Relaxed structures from a DFT study of these cases:
- N in place of one Al atom in the top plane of the Al/Sc-terminated Al3Sc(111) surface
- N in place of one Al atom 2.5 Å below the Al/Sc-terminated Al3Sc(111) surface
- N in place of one Al atom 4.9 Å below the Al/Sc-terminated Al3Sc(111) surface

They can include metastable forms, forms that only their symmetry keeps from distorting, and reference structures, such as a clean host or a free molecule. Many lattices were held, and may come from another functional. Learned potentials proposed many of the starting structures, and made any amorphous part.

A slab (53 Al, 1 N and 18 Sc atoms), relaxed in rev-vdW-DF2 with the first 24 atoms held:
72
Lattice="10.0212 0 0 -5.0106 8.6786 0 0 0 25.3" pbc="T T F"
Sc 3.34 0 5.5
Al 8.351 0 5.5
Al 0.835 1.446 5.5
Al 5.846 1.446 5.5
Sc -1.67 2.893 5.5
Al 3.34 2.893 5.5
Al 0.835 4.339 5.5
Al 5.846 4.339 5.5
Al -1.67 5.786 5.5
Sc 3.34 5.786 5.5
Al -4.176 7.232 5.5
Al 0.835 7.232 5.5
Al 1.67 0 7.862
Sc 6.681 0 7.862
Al -0.835 1.446 7.862
Al 4.176 1.446 7.862
Sc 1.67 2.893 7.862
Al 6.681 2.893 7.862
Al -0.835 4.339 7.862
Al 4.175 4.339 7.862
Sc -3.34 5.786 7.862
Al 1.67 5.786 7.862
Al -0.835 7.232 7.862
Al 4.175 7.232 7.862
Sc 0.002 0 10.233
Al 5.015 0.004 10.236
Al 2.5 1.459 10.245
Al 7.522 1.459 10.241
Sc 5.011 2.902 10.237
Al 2.504 4.338 10.238
Sc 0.004 5.783 10.239
Al 5.016 5.79 10.238
Al -2.499 7.234 10.23
Al 2.503 7.239 10.241
Al 0.008 2.889 10.253
Al -2.507 4.345 10.251
Sc 3.351 0.001 12.615
Al 8.356 0.001 12.578
Al 0.835 1.416 12.631
Al 5.84 1.459 12.585
Al 3.334 2.894 12.612
Al 0.843 4.313 12.603
Al 5.835 4.342 12.627
Al -1.67 5.786 12.593
Sc 3.338 5.794 12.63
Al -4.164 7.248 12.589
Al 0.825 7.215 12.596
Sc -1.667 2.885 12.671
Sc 6.676 0.022 14.923
Sc -3.327 5.817 14.93
Al 4.184 1.454 15.017
Sc 1.659 2.87 14.96
Al 6.688 2.94 15.021
Al -0.827 4.375 15.031
Al 1.7 5.75 14.991
Al 4.243 7.21 14.967
Al -0.848 7.267 14.998
Al -3.265 8.676 15.024
Al 4.161 4.377 15.068
Al 9.108 1.519 15.16
N 3.443 8.578 16.127
Sc 5.089 2.88 17.33
Sc 0.078 5.833 17.292
Sc 0.072 0.013 17.382
Al -2.424 4.38 17.443
Al 2.525 7.292 17.372
Al -0.068 8.654 17.397
Al 2.606 1.442 17.497
Al 0.091 2.997 17.544
Al 2.584 4.335 17.522
Al -2.418 7.239 17.5
Al 5.051 5.745 17.556

A slab (53 Al, 1 N and 18 Sc atoms), relaxed in rev-vdW-DF2 with the first 24 atoms held:
72
Lattice="10.0212 0 0 -5.0106 8.6786 0 0 0 25.3" pbc="T T F"
Sc 3.34 0 5.5
Al 8.351 0 5.5
Al 0.835 1.446 5.5
Al 5.846 1.446 5.5
Sc -1.67 2.893 5.5
Al 3.34 2.893 5.5
Al 0.835 4.339 5.5
Al 5.846 4.339 5.5
Al -1.67 5.786 5.5
Sc 3.34 5.786 5.5
Al -4.176 7.232 5.5
Al 0.835 7.232 5.5
Al 1.67 0 7.862
Sc 6.681 0 7.862
Al -0.835 1.446 7.862
Al 4.176 1.446 7.862
Sc 1.67 2.893 7.862
Al 6.681 2.893 7.862
Al -0.835 4.339 7.862
Al 4.175 4.339 7.862
Sc -3.34 5.786 7.862
Al 1.67 5.786 7.862
Al -0.835 7.232 7.862
Al 4.175 7.232 7.862
Sc -0.003 0.007 10.242
Al 5.022 0.001 10.249
Al 2.506 1.454 10.231
Al 0.002 2.891 10.239
Sc 5.018 2.894 10.242
Al 2.508 4.345 10.229
Al 7.513 4.341 10.239
Sc 0 5.786 10.231
Al 5.016 5.79 10.231
Al -2.502 7.237 10.229
Al 2.501 7.243 10.249
Al 7.511 1.438 10.255
Sc 3.327 0.015 12.598
Al 0.821 1.439 12.621
Sc -1.663 2.906 12.612
Al 3.352 2.894 12.596
Al 0.843 4.348 12.589
Al 5.846 4.324 12.622
Al -1.667 5.797 12.589
Sc 3.36 5.782 12.598
Al -4.18 7.242 12.596
Al 0.845 7.25 12.629
Al 8.322 0.002 12.657
Al 5.862 1.422 12.657
Sc 1.684 2.879 14.921
Al 1.71 5.731 14.921
Sc 6.662 5.791 14.921
Al -0.903 7.239 14.92
Al 1.697 0.008 15.016
Al 4.184 1.444 15.002
Al -0.862 1.491 15.035
Al 6.732 2.893 15.035
Al -0.819 4.369 14.985
Al 4.169 4.368 15.016
Al 4.169 7.239 15.002
Sc 1.642 8.631 15.31
Sc 10.007 0.022 17.292
Sc 5.037 2.891 17.291
Sc 0.108 5.973 17.251
Al 4.612 0.065 17.442
Al 0.006 2.98 17.423
Al -2.433 4.387 17.424
Al 2.76 6.922 17.443
N 1.209 7.882 17.437
Al 2.535 4.283 17.473
Al -2.57 7.229 17.474
Al 2.398 1.519 17.561
Al 5.126 5.729 17.562

A slab (53 Al, 1 N and 18 Sc atoms), relaxed in rev-vdW-DF2 with the first 24 atoms held:
72
Lattice="10.0212 0 0 -5.0106 8.6786 0 0 0 25.3" pbc="T T F"
Sc 3.34 0 5.5
Al 8.351 0 5.5
Al 0.835 1.446 5.5
Al 5.846 1.446 5.5
Sc -1.67 2.893 5.5
Al 3.34 2.893 5.5
Al 0.835 4.339 5.5
Al 5.846 4.339 5.5
Al -1.67 5.786 5.5
Sc 3.34 5.786 5.5
Al -4.176 7.232 5.5
Al 0.835 7.232 5.5
Al 1.67 0 7.862
Sc 6.681 0 7.862
Al -0.835 1.446 7.862
Al 4.176 1.446 7.862
Sc 1.67 2.893 7.862
Al 6.681 2.893 7.862
Al -0.835 4.339 7.862
Al 4.175 4.339 7.862
Sc -3.34 5.786 7.862
Al 1.67 5.786 7.862
Al -0.835 7.232 7.862
Al 4.175 7.232 7.862
Sc 0 0.003 10.24
Al 5.02 0.009 10.236
Al 7.515 1.441 10.232
Al 2.507 1.455 10.234
Al 0.004 2.892 10.233
Sc 5.024 2.904 10.239
Al 2.505 4.342 10.248
Al -2.506 4.35 10.245
Sc -0.002 5.79 10.232
Al -2.508 7.231 10.25
Al 2.506 7.235 10.245
Al 5.011 5.789 10.25
Sc 3.339 0.02 12.612
Al 5.855 1.444 12.61
Al 0.825 1.463 12.597
Al 3.368 2.898 12.588
Sc 8.351 2.89 12.608
Al 0.817 4.337 12.587
Al 5.877 4.349 12.636
Al -4.17 7.23 12.62
Al 0.824 7.255 12.585
Al 3.324 8.661 12.608
Al -1.624 5.78 12.653
Sc 3.329 5.774 12.664
Al 9.17 1.445 14.945
Sc 1.697 2.904 14.923
Al 1.695 0.011 14.988
Al 4.188 1.43 15.022
Al 4.217 4.381 14.998
Sc -3.294 5.792 14.98
Al 1.56 5.753 14.994
Al -0.864 7.298 15.024
Sc 1.658 8.646 14.973
Al 6.783 2.91 15.063
Al 4.152 7.192 15.074
N 0.991 4.386 16.339
Al -0.104 2.976 17.219
Sc 0.004 0.117 17.268
Sc 5.007 2.957 17.288
Sc -0.02 5.871 17.371
Al 4.925 0.106 17.493
Al 2.515 1.518 17.508
Al 2.61 4.404 17.487
Al 5.047 5.893 17.509
Al -2.504 7.364 17.466
Al 7.444 1.469 17.586
Al 7.452 4.342 17.605
Al 2.588 7.296 17.598

A slab (53 Al, 1 N and 18 Sc atoms), relaxed in rev-vdW-DF2 with the first 24 atoms held:
72
Lattice="10.0212 0 0 -5.0106 8.6786 0 0 0 25.3" pbc="T T F"
Sc 3.34 0 5.5
Al 8.351 0 5.5
Al 0.835 1.446 5.5
Al 5.846 1.446 5.5
Sc -1.67 2.893 5.5
Al 3.34 2.893 5.5
Al 0.835 4.339 5.5
Al 5.846 4.339 5.5
Al -1.67 5.786 5.5
Sc 3.34 5.786 5.5
Al -4.176 7.232 5.5
Al 0.835 7.232 5.5
Al 1.67 0 7.862
Sc 6.681 0 7.862
Al -0.835 1.446 7.862
Al 4.176 1.446 7.862
Sc 1.67 2.893 7.862
Al 6.681 2.893 7.862
Al -0.835 4.339 7.862
Al 4.175 4.339 7.862
Sc -3.34 5.786 7.862
Al 1.67 5.786 7.862
Al -0.835 7.232 7.862
Al 4.175 7.232 7.862
Al 5.022 0.002 10.238
Al 7.509 1.44 10.208
Al 2.51 1.472 10.238
Al 0.015 2.893 10.219
Sc 5.024 2.903 10.243
Al -2.515 4.355 10.219
Al 5.015 5.789 10.241
Al 2.499 7.224 10.243
Sc 0 0.01 10.252
Al 2.503 4.315 10.256
Sc 0.002 5.77 10.279
Al -2.506 7.24 10.254
Sc 3.351 0.02 12.613
Al 0.881 1.415 12.604
Al 5.842 1.445 12.591
Al 3.377 2.894 12.612
Sc 8.328 2.891 12.581
Al 5.858 4.349 12.635
Al -1.679 5.811 12.616
Sc 3.329 5.771 12.625
Al -4.17 7.241 12.64
Al 0.847 7.269 12.624
Al 3.335 8.659 12.583
Al 0.76 4.374 12.771
N 0.102 2.79 13.752
Sc 6.769 0.049 14.943
Al 4.236 1.403 15.021
Al 6.679 2.914 15.005
Al 4.226 4.388 15.018
Sc -3.268 5.778 14.986
Al 1.771 5.827 15.046
Al -0.776 7.234 14.972
Al 4.219 7.221 14.983
Al -3.241 8.649 15.017
Al -0.848 1.702 15.094
Sc 1.76 2.89 15.054
Sc 0.041 0.033 17.233
Sc 0.015 5.74 17.244
Sc 5.003 2.891 17.301
Al 7.537 4.255 17.449
Al -2.434 7.246 17.447
Al 5.012 0.001 17.488
Al 2.527 4.387 17.539
Al 5.024 5.785 17.484
Al 2.572 7.216 17.463
Al 2.548 1.402 17.572
Al 7.535 1.447 17.587
Al 0.032 2.853 17.648

A slab (53 Al, 1 N and 18 Sc atoms), relaxed in rev-vdW-DF2 with the first 24 atoms held:
72
Lattice="10.0212 0 0 -5.0106 8.6786 0 0 0 25.3" pbc="T T F"
Sc 3.34 0 5.5
Al 8.351 0 5.5
Al 0.835 1.446 5.5
Al 5.846 1.446 5.5
Sc -1.67 2.893 5.5
Al 3.34 2.893 5.5
Al 0.835 4.339 5.5
Al 5.846 4.339 5.5
Al -1.67 5.786 5.5
Sc 3.34 5.786 5.5
Al -4.176 7.232 5.5
Al 0.835 7.232 5.5
Al 1.67 0 7.862
Sc 6.681 0 7.862
Al -0.835 1.446 7.862
Al 4.176 1.446 7.862
Sc 1.67 2.893 7.862
Al 6.681 2.893 7.862
Al -0.835 4.339 7.862
Al 4.175 4.339 7.862
Sc -3.34 5.786 7.862
Al 1.67 5.786 7.862
Al -0.835 7.232 7.862
Al 4.175 7.232 7.862
Al 5.017 0.005 10.241
Al 2.493 1.436 10.244
Al 0.003 2.893 10.244
Sc 5.006 2.893 10.234
Al 2.521 4.343 10.235
Sc 0.014 5.786 10.232
Al 5.01 5.771 10.222
Al -2.485 7.225 10.214
Al 2.491 7.254 10.219
Al 7.508 1.477 10.251
Al 7.483 4.378 10.286
Sc 5.006 8.66 10.273
Al 8.342 0.042 12.597
Al 0.836 1.43 12.644
Al 5.832 1.515 12.622
Sc -1.659 2.908 12.619
Al 3.346 2.89 12.562
Al 0.832 4.343 12.589
Al -1.642 5.78 12.621
Sc 3.305 5.823 12.599
Al 5.878 7.084 12.605
Al 0.804 7.258 12.601
Sc -1.693 8.662 12.625
N 4.986 5.942 13.939
Sc 6.717 0.021 14.923
Sc 1.743 2.947 14.913
Al 4.287 4.352 14.872
Al 4.205 1.419 15.009
Al -0.785 1.494 15.006
Al 6.796 2.894 15.023
Al -0.799 4.34 15.004
Al 1.694 5.824 15.01
Al -0.784 7.281 15.017
Al 1.758 0.066 15.064
Sc -3.267 5.817 15.071
Al 4.162 7.288 15.09
Sc 5.073 2.975 17.227
Sc 0.065 0.048 17.325
Sc 0.03 5.83 17.294
Al 5.047 0.05 17.483
Al 2.573 1.506 17.478
Al 7.572 1.509 17.484
Al 0.05 2.952 17.5
Al 2.591 4.427 17.451
Al 2.567 7.275 17.497
Al -2.427 4.345 17.58
Al 5.041 5.847 17.618
Al -2.438 7.313 17.606

A slab (53 Al, 1 N and 18 Sc atoms), relaxed in rev-vdW-DF2 with the first 24 atoms held:
72
Lattice="10.0212 0 0 -5.0106 8.6786 0 0 0 25.3" pbc="T T F"
Sc 3.34 0 5.5
Al 8.351 0 5.5
Al 0.835 1.446 5.5
Al 5.846 1.446 5.5
Sc -1.67 2.893 5.5
Al 3.34 2.893 5.5
Al 0.835 4.339 5.5
Al 5.846 4.339 5.5
Al -1.67 5.786 5.5
Sc 3.34 5.786 5.5
Al -4.176 7.232 5.5
Al 0.835 7.232 5.5
Al 1.67 0 7.862
Sc 6.681 0 7.862
Al -0.835 1.446 7.862
Al 4.176 1.446 7.862
Sc 1.67 2.893 7.862
Al 6.681 2.893 7.862
Al -0.835 4.339 7.862
Al 4.175 4.339 7.862
Sc -3.34 5.786 7.862
Al 1.67 5.786 7.862
Al -0.835 7.232 7.862
Al 4.175 7.232 7.862
Sc 0.012 0.019 10.246
Al 7.558 1.407 10.211
Al 2.489 1.463 10.24
Al 0.045 2.899 10.233
Sc 4.979 2.892 10.222
Al 5.007 5.815 10.242
Al -2.494 7.275 10.247
Al 0.013 8.653 10.219
Al 2.512 4.353 10.261
Sc -0.02 5.772 10.254
Al 2.507 7.236 10.259
Al 7.428 4.382 10.381
N 6.777 2.789 11.342
Sc 3.421 0.057 12.616
Al 0.905 1.444 12.628
Al 3.345 2.928 12.623
Al 0.891 4.379 12.627
Sc 3.401 5.797 12.628
Al -4.107 7.206 12.599
Al 0.884 7.253 12.592
Al 3.408 8.665 12.622
Al 5.867 1.639 12.651
Sc -1.579 2.899 12.66
Al -1.625 5.83 12.654
Sc 6.732 0.051 14.903
Al 1.748 0.032 15.028
Sc 1.693 2.926 14.965
Al -0.815 4.355 15.036
Al 4.228 4.357 15.008
Sc -3.284 5.821 14.987
Al 1.751 5.82 15.015
Al 4.226 7.217 15.015
Al -0.783 7.3 15.012
Al -0.787 1.48 15.052
Al 4.187 1.458 15.078
Al 6.767 2.927 15.079
Sc 0.051 0.016 17.316
Sc 5.052 2.931 17.34
Sc 0.046 5.824 17.302
Al 5.053 0.033 17.512
Al 2.547 1.46 17.524
Al 7.56 1.492 17.539
Al 0.023 2.93 17.507
Al -2.442 4.359 17.534
Al 2.563 4.393 17.518
Al 5.036 5.826 17.516
Al -2.439 7.294 17.536
Al 2.565 7.262 17.495
